Relaxed structures from a DFT study of the etch step *RuCl2 + *Cl → RuCl3(g) (the Ru is an adatom, and takes Cl from the terrace) on Ru(0001) with 6.0 Cl per nm² on its terrace

They can include metastable forms and reference structures, such as a clean host or a free molecule. Learned potentials proposed many of the starting structures, and made any amorphous part.

A slab (Cl8Ru65), relaxed in r2SCAN+rVV10 with the first 32 atoms held:
73
Lattice="10.788 0 0 -5.394 9.3427 0 0 0 22.5" pbc="T T F"
Ru 0 1.557 6
Ru 2.697 1.557 6
Ru 5.394 1.557 6
Ru 8.091 1.557 6
Ru -1.348 3.893 6
Ru 1.349 3.893 6
Ru 4.046 3.893 6
Ru 6.743 3.893 6
Ru -2.697 6.229 6
Ru 0 6.229 6
Ru 2.697 6.229 6
Ru 5.394 6.229 6
Ru -4.045 8.564 6
Ru -1.348 8.564 6
Ru 1.349 8.564 6
Ru 4.046 8.564 6
Ru 1.349 0.779 8.126
Ru 4.045 0.779 8.126
Ru 6.743 0.779 8.126
Ru 9.44 0.779 8.126
Ru 0 3.114 8.126
Ru 2.697 3.114 8.126
Ru 5.394 3.114 8.126
Ru 8.091 3.114 8.126
Ru -1.348 5.45 8.126
Ru 1.349 5.45 8.126
Ru 4.046 5.45 8.126
Ru 6.743 5.45 8.126
Ru -2.697 7.786 8.126
Ru 0 7.786 8.126
Ru 2.697 7.786 8.126
Ru 5.394 7.786 8.126
Ru 0.004 1.56 10.248
Ru 2.692 1.552 10.219
Ru 8.077 1.564 10.241
Ru -1.349 3.903 10.241
Ru -2.703 6.23 10.239
Ru 5.385 6.234 10.247
Ru -4.054 8.576 10.25
Ru -1.345 8.56 10.223
Ru 1.35 8.562 10.245
Ru 4.045 8.567 10.248
Ru 5.391 1.585 10.27
Ru 1.352 3.902 10.262
Ru 4.027 3.904 10.307
Ru 6.711 3.902 10.268
Ru 0.01 6.223 10.261
Ru 2.704 6.215 10.293
Ru 4.048 0.741 12.269
Ru 1.362 0.809 12.325
Ru 6.751 0.755 12.283
Ru 9.442 0.809 12.271
Ru 2.598 3.01 12.33
Ru -0.035 3.108 12.285
Ru 8.091 3.102 12.262
Ru -1.392 5.465 12.285
Ru 6.786 5.473 12.292
Ru -2.682 7.809 12.267
Ru -0.028 7.793 12.269
Ru 2.667 7.835 12.297
Ru 5.394 7.792 12.283
Ru 5.424 3.092 12.38
Ru 1.326 5.458 12.364
Ru 4.101 5.615 12.43
Cl -1.371 2.417 14.213
Ru 3.361 4.05 14.165
Cl -1.275 8.563 14.219
Cl -2.701 5.462 14.344
Cl 2.08 9.042 14.344
Cl 4.801 6.887 14.424
Cl 1.506 1.063 14.64
Cl 5.299 2.955 14.773
Cl 1.448 5.236 14.775

A slab (Cl8Ru65), relaxed in r2SCAN+rVV10 with the first 32 atoms held:
73
Lattice="10.788 0 0 -5.394 9.3427 0 0 0 22.5" pbc="T T F"
Ru 0 1.557 6
Ru 2.697 1.557 6
Ru 5.394 1.557 6
Ru 8.091 1.557 6
Ru -1.348 3.893 6
Ru 1.349 3.893 6
Ru 4.046 3.893 6
Ru 6.743 3.893 6
Ru -2.697 6.229 6
Ru 0 6.229 6
Ru 2.697 6.229 6
Ru 5.394 6.229 6
Ru -4.045 8.564 6
Ru -1.348 8.564 6
Ru 1.349 8.564 6
Ru 4.046 8.564 6
Ru 1.349 0.779 8.126
Ru 4.045 0.779 8.126
Ru 6.743 0.779 8.126
Ru 9.44 0.779 8.126
Ru 0 3.114 8.126
Ru 2.697 3.114 8.126
Ru 5.394 3.114 8.126
Ru 8.091 3.114 8.126
Ru -1.348 5.45 8.126
Ru 1.349 5.45 8.126
Ru 4.046 5.45 8.126
Ru 6.743 5.45 8.126
Ru -2.697 7.786 8.126
Ru 0 7.786 8.126
Ru 2.697 7.786 8.126
Ru 5.394 7.786 8.126
Ru 2.692 1.545 10.223
Ru 0.01 1.555 10.249
Ru 8.079 1.565 10.242
Ru -1.353 3.896 10.236
Ru -2.69 6.237 10.242
Ru 5.392 6.222 10.236
Ru -4.04 8.575 10.245
Ru -1.347 8.565 10.243
Ru 4.042 8.578 10.234
Ru 5.377 1.578 10.275
Ru 1.352 3.897 10.257
Ru 4.029 3.898 10.303
Ru 6.715 3.891 10.27
Ru 0.004 6.234 10.265
Ru 2.698 6.226 10.286
Ru 1.338 8.565 10.257
Ru 5.372 7.803 12.246
Ru 4.049 0.731 12.3
Ru 1.344 0.804 12.316
Ru 6.775 0.803 12.287
Ru 9.4 0.801 12.277
Ru 2.602 3.004 12.328
Ru -0.029 3.117 12.292
Ru 8.098 3.143 12.271
Ru -1.349 5.438 12.283
Ru 6.769 5.496 12.285
Ru -2.715 7.757 12.29
Ru -0.022 7.81 12.301
Ru 2.706 7.807 12.278
Ru 5.424 3.105 12.386
Ru 1.336 5.461 12.361
Ru 4.08 5.593 12.382
Cl -1.375 3.872 14.225
Ru 3.389 4.044 14.16
Cl 8.104 0.776 14.343
Cl -3.379 6.625 14.345
Cl 4.133 7.165 14.261
Cl -0.614 8.953 14.34
Cl 1.313 1.096 14.618
Cl 5.376 3.092 14.794
Cl 1.518 5.273 14.788

A slab (Cl8Ru65), relaxed in r2SCAN+rVV10 with the first 32 atoms held:
73
Lattice="10.788 0 0 -5.394 9.3427 0 0 0 22.5" pbc="T T F"
Ru 0 1.557 6
Ru 2.697 1.557 6
Ru 5.394 1.557 6
Ru 8.091 1.557 6
Ru -1.348 3.893 6
Ru 1.349 3.893 6
Ru 4.046 3.893 6
Ru 6.743 3.893 6
Ru -2.697 6.229 6
Ru 0 6.229 6
Ru 2.697 6.229 6
Ru 5.394 6.229 6
Ru -4.045 8.564 6
Ru -1.348 8.564 6
Ru 1.349 8.564 6
Ru 4.046 8.564 6
Ru 1.349 0.779 8.126
Ru 4.045 0.779 8.126
Ru 6.743 0.779 8.126
Ru 9.44 0.779 8.126
Ru 0 3.114 8.126
Ru 2.697 3.114 8.126
Ru 5.394 3.114 8.126
Ru 8.091 3.114 8.126
Ru -1.348 5.45 8.126
Ru 1.349 5.45 8.126
Ru 4.046 5.45 8.126
Ru 6.743 5.45 8.126
Ru -2.697 7.786 8.126
Ru 0 7.786 8.126
Ru 2.697 7.786 8.126
Ru 5.394 7.786 8.126
Ru 2.69 1.553 10.223
Ru 8.08 1.57 10.243
Ru -1.347 3.896 10.245
Ru -2.694 6.23 10.229
Ru 5.388 6.227 10.239
Ru -4.051 8.583 10.247
Ru -1.351 8.568 10.237
Ru 1.343 8.561 10.246
Ru 4.044 8.57 10.238
Ru 0.007 1.566 10.25
Ru 5.38 1.58 10.273
Ru 1.352 3.898 10.263
Ru 4.024 3.896 10.303
Ru 6.714 3.888 10.269
Ru 0.011 6.226 10.263
Ru 2.699 6.215 10.292
Ru 4.047 0.738 12.29
Ru 1.348 0.797 12.321
Ru 6.762 0.789 12.271
Ru 9.423 0.772 12.264
Ru 2.589 3.002 12.343
Ru -0.044 3.12 12.307
Ru 8.114 3.127 12.285
Ru -1.373 5.48 12.276
Ru 6.779 5.47 12.271
Ru -2.712 7.766 12.266
Ru -0.027 7.82 12.285
Ru 2.685 7.832 12.278
Ru 5.389 7.773 12.268
Ru 5.423 3.098 12.382
Ru 1.332 5.464 12.368
Ru 4.095 5.604 12.407
Cl 8.079 0.014 14.228
Ru 3.353 4.072 14.166
Cl -2.696 6.233 14.236
Cl -1.373 3.092 14.336
Cl -0.631 8.972 14.332
Cl 4.784 6.818 14.414
Cl 1.372 0.814 14.632
Cl 5.349 3.093 14.782
Cl 1.476 5.297 14.785

A slab (Cl5Ru64), relaxed in r2SCAN+rVV10 with the first 32 atoms held:
69
Lattice="10.788 0 0 -5.394 9.3427 0 0 0 22.5" pbc="T T F"
Ru 0 1.557 6
Ru 2.697 1.557 6
Ru 5.394 1.557 6
Ru 8.091 1.557 6
Ru -1.348 3.893 6
Ru 1.349 3.893 6
Ru 4.046 3.893 6
Ru 6.743 3.893 6
Ru -2.697 6.229 6
Ru 0 6.229 6
Ru 2.697 6.229 6
Ru 5.394 6.229 6
Ru -4.045 8.564 6
Ru -1.348 8.564 6
Ru 1.349 8.564 6
Ru 4.046 8.564 6
Ru 1.349 0.779 8.126
Ru 4.045 0.779 8.126
Ru 6.743 0.779 8.126
Ru 9.44 0.779 8.126
Ru 0 3.114 8.126
Ru 2.697 3.114 8.126
Ru 5.394 3.114 8.126
Ru 8.091 3.114 8.126
Ru -1.348 5.45 8.126
Ru 1.349 5.45 8.126
Ru 4.046 5.45 8.126
Ru 6.743 5.45 8.126
Ru -2.697 7.786 8.126
Ru 0 7.786 8.126
Ru 2.697 7.786 8.126
Ru 5.394 7.786 8.126
Ru -1.346 3.895 10.246
Ru -2.705 6.224 10.23
Ru -4.047 8.571 10.244
Ru -1.353 8.575 10.239
Ru 1.344 8.556 10.248
Ru 0.008 1.568 10.26
Ru 2.694 1.575 10.257
Ru 5.385 1.57 10.259
Ru 8.081 1.564 10.258
Ru 1.356 3.898 10.256
Ru 4.042 3.894 10.264
Ru 6.726 3.889 10.262
Ru 0.013 6.223 10.258
Ru 2.693 6.22 10.256
Ru 5.379 6.223 10.26
Ru 4.039 8.552 10.257
Ru 1.339 0.76 12.305
Ru 4.052 0.785 12.312
Ru 6.75 0.774 12.287
Ru 9.426 0.77 12.271
Ru -0.017 3.143 12.315
Ru 2.707 3.147 12.301
Ru 5.363 3.135 12.3
Ru 8.114 3.121 12.303
Ru 1.369 5.441 12.3
Ru 4.026 5.427 12.301
Ru 6.728 5.438 12.309
Ru -1.367 5.465 12.288
Ru -2.701 7.759 12.278
Ru -0.027 7.811 12.301
Ru 2.673 7.778 12.312
Ru 5.406 7.807 12.305
Cl -1.308 2.888 14.332
Cl -2.756 6.068 14.251
Cl -0.846 8.934 14.338
Cl -4.76 9.016 14.34
Cl 2.552 9.196 14.259

A slab (Cl5Ru64), relaxed in r2SCAN+rVV10 with the first 32 atoms held:
69
Lattice="10.788 0 0 -5.394 9.3427 0 0 0 22.5" pbc="T T F"
Ru 0 1.557 6
Ru 2.697 1.557 6
Ru 5.394 1.557 6
Ru 8.091 1.557 6
Ru -1.348 3.893 6
Ru 1.349 3.893 6
Ru 4.046 3.893 6
Ru 6.743 3.893 6
Ru -2.697 6.229 6
Ru 0 6.229 6
Ru 2.697 6.229 6
Ru 5.394 6.229 6
Ru -4.045 8.564 6
Ru -1.348 8.564 6
Ru 1.349 8.564 6
Ru 4.046 8.564 6
Ru 1.349 0.779 8.126
Ru 4.045 0.779 8.126
Ru 6.743 0.779 8.126
Ru 9.44 0.779 8.126
Ru 0 3.114 8.126
Ru 2.697 3.114 8.126
Ru 5.394 3.114 8.126
Ru 8.091 3.114 8.126
Ru -1.348 5.45 8.126
Ru 1.349 5.45 8.126
Ru 4.046 5.45 8.126
Ru 6.743 5.45 8.126
Ru -2.697 7.786 8.126
Ru 0 7.786 8.126
Ru 2.697 7.786 8.126
Ru 5.394 7.786 8.126
Ru -0.005 1.561 10.247
Ru 1.347 3.889 10.231
Ru 6.742 3.894 10.237
Ru -2.707 6.235 10.25
Ru 0.006 6.235 10.245
Ru 2.691 6.237 10.247
Ru 2.706 1.556 10.254
Ru 5.39 1.553 10.26
Ru 8.081 1.562 10.265
Ru -1.357 3.879 10.266
Ru 4.046 3.883 10.273
Ru 5.397 6.232 10.263
Ru -4.047 8.571 10.262
Ru -1.351 8.577 10.256
Ru 1.35 8.58 10.266
Ru 4.031 8.569 10.256
Ru 1.346 0.772 12.293
Ru 4.063 0.803 12.289
Ru 6.728 0.77 12.296
Ru 9.452 0.782 12.306
Ru 0.016 3.127 12.292
Ru 2.671 3.11 12.311
Ru 5.41 3.101 12.32
Ru 8.058 3.118 12.317
Ru 1.35 5.416 12.282
Ru 6.738 5.426 12.298
Ru -1.354 5.481 12.272
Ru 4.02 5.488 12.292
Ru -2.665 7.784 12.3
Ru -0.022 7.81 12.304
Ru 2.696 7.767 12.316
Ru 5.402 7.813 12.289
Cl 0.05 0.118 14.247
Cl -1.357 6.999 14.239
Cl 1.298 3.828 14.254
Cl 6.727 3.934 14.255
Cl 3.436 6.65 14.354

A slab (Cl5Ru64), relaxed in r2SCAN+rVV10 with the first 32 atoms held:
69
Lattice="10.788 0 0 -5.394 9.3427 0 0 0 22.5" pbc="T T F"
Ru 0 1.557 6
Ru 2.697 1.557 6
Ru 5.394 1.557 6
Ru 8.091 1.557 6
Ru -1.348 3.893 6
Ru 1.349 3.893 6
Ru 4.046 3.893 6
Ru 6.743 3.893 6
Ru -2.697 6.229 6
Ru 0 6.229 6
Ru 2.697 6.229 6
Ru 5.394 6.229 6
Ru -4.045 8.564 6
Ru -1.348 8.564 6
Ru 1.349 8.564 6
Ru 4.046 8.564 6
Ru 1.349 0.779 8.126
Ru 4.045 0.779 8.126
Ru 6.743 0.779 8.126
Ru 9.44 0.779 8.126
Ru 0 3.114 8.126
Ru 2.697 3.114 8.126
Ru 5.394 3.114 8.126
Ru 8.091 3.114 8.126
Ru -1.348 5.45 8.126
Ru 1.349 5.45 8.126
Ru 4.046 5.45 8.126
Ru 6.743 5.45 8.126
Ru -2.697 7.786 8.126
Ru 0 7.786 8.126
Ru 2.697 7.786 8.126
Ru 5.394 7.786 8.126
Ru 5.387 1.549 10.246
Ru 8.091 1.557 10.231
Ru 5.393 6.231 10.235
Ru 1.335 8.568 10.245
Ru 0.007 1.555 10.26
Ru 2.686 1.555 10.259
Ru -1.35 3.894 10.25
Ru 1.34 3.89 10.273
Ru 4.034 3.898 10.25
Ru 6.751 3.904 10.267
Ru -2.701 6.238 10.261
Ru -0.014 6.234 10.256
Ru 2.697 6.223 10.257
Ru -4.043 8.57 10.26
Ru -1.361 8.559 10.267
Ru 4.058 8.574 10.267
Ru 1.335 0.755 12.292
Ru 4.018 0.788 12.311
Ru 6.761 0.79 12.281
Ru 9.427 0.798 12.311
Ru -0.011 3.132 12.316
Ru 2.71 3.092 12.303
Ru 5.361 3.101 12.273
Ru 8.089 3.079 12.291
Ru -1.356 5.425 12.315
Ru 1.353 5.476 12.291
Ru 4.074 5.467 12.293
Ru 6.724 5.481 12.309
Ru -2.694 7.808 12.295
Ru 0.01 7.781 12.308
Ru 2.669 7.785 12.269
Ru 5.416 7.777 12.317
Cl 4.05 2.35 14.242
Cl 8.036 1.494 14.253
Cl -0.559 4.342 14.349
Cl 5.365 6.22 14.257
Cl 1.408 7.164 14.259

A slab (Cl8Ru65), relaxed in r2SCAN+rVV10 with the first 32 atoms held:
73
Lattice="10.788 0 0 -5.394 9.3427 0 0 0 22.5" pbc="T T F"
Ru 0 1.557 6
Ru 2.697 1.557 6
Ru 5.394 1.557 6
Ru 8.091 1.557 6
Ru -1.348 3.893 6
Ru 1.349 3.893 6
Ru 4.046 3.893 6
Ru 6.743 3.893 6
Ru -2.697 6.229 6
Ru 0 6.229 6
Ru 2.697 6.229 6
Ru 5.394 6.229 6
Ru -4.045 8.564 6
Ru -1.348 8.564 6
Ru 1.349 8.564 6
Ru 4.046 8.564 6
Ru 1.349 0.779 8.126
Ru 4.045 0.779 8.126
Ru 6.743 0.779 8.126
Ru 9.44 0.779 8.126
Ru 0 3.114 8.126
Ru 2.697 3.114 8.126
Ru 5.394 3.114 8.126
Ru 8.091 3.114 8.126
Ru -1.348 5.45 8.126
Ru 1.349 5.45 8.126
Ru 4.046 5.45 8.126
Ru 6.743 5.45 8.126
Ru -2.697 7.786 8.126
Ru 0 7.786 8.126
Ru 2.697 7.786 8.126
Ru 5.394 7.786 8.126
Ru 0.006 1.558 10.248
Ru 5.398 1.57 10.224
Ru 8.082 1.563 10.249
Ru -1.36 3.9 10.25
Ru -0.002 6.224 10.243
Ru -4.047 8.568 10.245
Ru -1.356 8.554 10.241
Ru 1.349 8.572 10.239
Ru 4.039 8.564 10.248
Ru 2.692 1.583 10.269
Ru 1.364 3.902 10.269
Ru 4.055 3.898 10.285
Ru 6.731 3.897 10.255
Ru -2.693 6.231 10.253
Ru 2.695 6.222 10.257
Ru 5.38 6.223 10.281
Ru 1.36 0.754 12.289
Ru 4.067 0.764 12.26
Ru 6.711 0.781 12.294
Ru 9.425 0.806 12.279
Ru -0.013 3.096 12.273
Ru 8.089 3.085 12.299
Ru 6.759 5.448 12.309
Ru -1.317 5.476 12.296
Ru 1.295 5.471 12.307
Ru -2.723 7.797 12.285
Ru 0.005 7.812 12.273
Ru 2.702 7.782 12.278
Ru 5.401 7.817 12.303
Ru 2.659 3.104 12.365
Ru 5.47 3.058 12.372
Ru 4.017 5.553 12.401
Cl 9.38 2.242 14.241
Cl 0.023 9.334 14.232
Ru 4.639 3.825 14.335
Cl 3.677 7.011 14.326
Cl -3.844 8.676 14.273
Cl -0.021 5.498 14.351
Cl 6.62 5.15 14.63
Cl 2.546 2.844 14.693
Cl 5.217 3.04 16.402

A slab (Cl8Ru65), relaxed in r2SCAN+rVV10 with the first 32 atoms held:
73
Lattice="10.788 0 0 -5.394 9.3427 0 0 0 22.5" pbc="T T F"
Ru 0 1.557 6
Ru 2.697 1.557 6
Ru 5.394 1.557 6
Ru 8.091 1.557 6
Ru -1.348 3.893 6
Ru 1.349 3.893 6
Ru 4.046 3.893 6
Ru 6.743 3.893 6
Ru -2.697 6.229 6
Ru 0 6.229 6
Ru 2.697 6.229 6
Ru 5.394 6.229 6
Ru -4.045 8.564 6
Ru -1.348 8.564 6
Ru 1.349 8.564 6
Ru 4.046 8.564 6
Ru 1.349 0.779 8.126
Ru 4.045 0.779 8.126
Ru 6.743 0.779 8.126
Ru 9.44 0.779 8.126
Ru 0 3.114 8.126
Ru 2.697 3.114 8.126
Ru 5.394 3.114 8.126
Ru 8.091 3.114 8.126
Ru -1.348 5.45 8.126
Ru 1.349 5.45 8.126
Ru 4.046 5.45 8.126
Ru 6.743 5.45 8.126
Ru -2.697 7.786 8.126
Ru 0 7.786 8.126
Ru 2.697 7.786 8.126
Ru 5.394 7.786 8.126
Ru 0.005 1.561 10.249
Ru 8.088 1.564 10.248
Ru -1.348 3.889 10.24
Ru 1.354 3.883 10.224
Ru -2.705 6.233 10.243
Ru -0.009 6.241 10.242
Ru -4.039 8.571 10.25
Ru 1.349 8.564 10.245
Ru 4.038 8.558 10.248
Ru 2.702 1.565 10.255
Ru 5.391 1.573 10.28
Ru 4.038 3.882 10.286
Ru 6.733 3.898 10.256
Ru 2.716 6.22 10.269
Ru 5.39 6.21 10.268
Ru -1.353 8.559 10.252
Ru 1.318 0.795 12.299
Ru 4.028 0.764 12.307
Ru 6.76 0.759 12.303
Ru 9.463 0.776 12.278
Ru 0.014 3.138 12.294
Ru 8.078 3.113 12.278
Ru -1.336 5.436 12.274
Ru 1.319 5.436 12.262
Ru 6.783 5.486 12.307
Ru -2.695 7.746 12.297
Ru 0.017 7.802 12.284
Ru 2.664 7.79 12.29
Ru 5.379 7.806 12.271
Ru 2.606 3.078 12.374
Ru 5.49 3.088 12.403
Ru 4.05 5.489 12.364
Cl 10.735 0.085 14.238
Cl -0.007 4.654 14.232
Cl 6.931 2.66 14.331
Ru 3.693 3.417 14.335
Cl -3.287 6.593 14.349
Cl 1.338 8.34 14.272
Cl 3.842 1.038 14.629
Cl 3.903 5.721 14.692
Cl 2.777 3.312 16.426

A slab (Cl8Ru65), relaxed in r2SCAN+rVV10 with the first 32 atoms held:
73
Lattice="10.788 0 0 -5.394 9.3427 0 0 0 22.5" pbc="T T F"
Ru 0 1.557 6
Ru 2.697 1.557 6
Ru 5.394 1.557 6
Ru 8.091 1.557 6
Ru -1.348 3.893 6
Ru 1.349 3.893 6
Ru 4.046 3.893 6
Ru 6.743 3.893 6
Ru -2.697 6.229 6
Ru 0 6.229 6
Ru 2.697 6.229 6
Ru 5.394 6.229 6
Ru -4.045 8.564 6
Ru -1.348 8.564 6
Ru 1.349 8.564 6
Ru 4.046 8.564 6
Ru 1.349 0.779 8.126
Ru 4.045 0.779 8.126
Ru 6.743 0.779 8.126
Ru 9.44 0.779 8.126
Ru 0 3.114 8.126
Ru 2.697 3.114 8.126
Ru 5.394 3.114 8.126
Ru 8.091 3.114 8.126
Ru -1.348 5.45 8.126
Ru 1.349 5.45 8.126
Ru 4.046 5.45 8.126
Ru 6.743 5.45 8.126
Ru -2.697 7.786 8.126
Ru 0 7.786 8.126
Ru 2.697 7.786 8.126
Ru 5.394 7.786 8.126
Ru -1.352 3.902 10.249
Ru -2.694 6.224 10.249
Ru -0.009 6.228 10.231
Ru 2.691 6.224 10.231
Ru 5.394 6.223 10.248
Ru -4.055 8.56 10.246
Ru -1.346 8.568 10.245
Ru 4.047 8.561 10.242
Ru -0.002 1.565 10.254
Ru 2.704 1.568 10.262
Ru 5.392 1.567 10.258
Ru 8.092 1.557 10.251
Ru 1.368 3.887 10.268
Ru 4.057 3.902 10.286
Ru 6.72 3.892 10.277
Ru 1.349 8.568 10.253
Ru 1.373 0.761 12.28
Ru 4.031 0.751 12.292
Ru 6.719 0.782 12.286
Ru 9.441 0.76 12.313
Ru -0.025 3.114 12.281
Ru 8.121 3.115 12.279
Ru -1.325 5.479 12.287
Ru 1.307 5.475 12.284
Ru 6.753 5.454 12.309
Ru -2.71 7.811 12.267
Ru 0.007 7.763 12.279
Ru 2.723 7.79 12.289
Ru 5.355 7.786 12.292
Ru 5.472 3.035 12.413
Ru 2.657 3.097 12.363
Ru 4.026 5.53 12.355
Cl -0.02 6.288 14.246
Cl -2.787 9.232 14.244
Cl -1.33 2.684 14.292
Ru 4.281 4.457 14.331
Cl 4.028 8.44 14.259
Cl 5.96 1.686 14.383
Cl 6.489 5.373 14.639
Cl 2.306 3.279 14.682
Cl 3.893 5.447 16.355
